Relaxed surfaces of Sr2V3O9 (Cc)

Miller indices refer to the conventional cell with roughly a = 7.6 Å, b = 16.3 Å, c = 7.0 Å, beta = 119.9°. A slab's termination, or an adsorbate's site, needn't be the most stable one. Unless it was free, the lattice is the bulk crystal's, which may come from another functional.

A (010) slab (36 O, 8 Sr and 12 V atoms), relaxed in r2SCAN+U with the first 18 atoms held:
56
Lattice="7.2904 0 0 -1.1848 12.5085 0 0 0 22.9437" pbc="T T F"
O 4.033 5.375 6.386
O -0.202 11.627 6.388
O 7.085 1.481 6.678
O 2.846 7.737 6.68
Sr 6.433 6.2 7.22
Sr 2.195 12.454 7.219
V 0.112 0.06 7.424
V 3.163 6.316 7.423
O 3.745 2.467 7.768
O 6.302 3.85 7.772
O -0.494 8.722 7.769
O 2.063 10.105 7.77
O 1.67 5.575 8.202
O 4.724 11.828 8.203
Sr 1.31 3.016 8.431
Sr 4.361 9.27 8.431
O 1.384 0.541 8.585
O 4.436 6.795 8.585
V 5.07 3.09 8.639
V 0.832 9.345 8.638
O 5.745 1.795 9.581
O 1.507 8.05 9.58
O 6.701 6.185 9.69
O 2.464 12.439 9.69
O 4.588 4.249 9.859
O 0.351 10.504 9.859
V 1.045 6.16 10.022
V 4.098 12.413 10.021
V 4.689 6.158 10.429
V 0.452 12.413 10.429
O 0.942 4.251 10.592
O 3.995 10.504 10.593
O 3.055 6.184 10.762
O 6.109 12.438 10.762
O 2.098 1.796 10.867
O 5.149 8.049 10.867
V 1.425 3.091 11.811
V 4.478 9.344 11.812
O 5.03 0.544 11.865
O 0.792 6.799 11.865
Sr 4.956 3.017 12.024
Sr 0.721 9.272 12.023
O 5.315 5.575 12.246
O 1.079 11.831 12.248
O 0.101 2.467 12.682
O 2.658 3.849 12.678
O 3.155 8.722 12.683
O 5.712 10.104 12.677
V 3.758 0.062 13.027
V -0.482 6.316 13.026
Sr 2.787 6.199 13.233
Sr 5.842 12.453 13.233
O 3.44 1.481 13.772
O 6.49 7.736 13.771
O 0.39 5.374 14.061
O 3.446 11.629 14.062
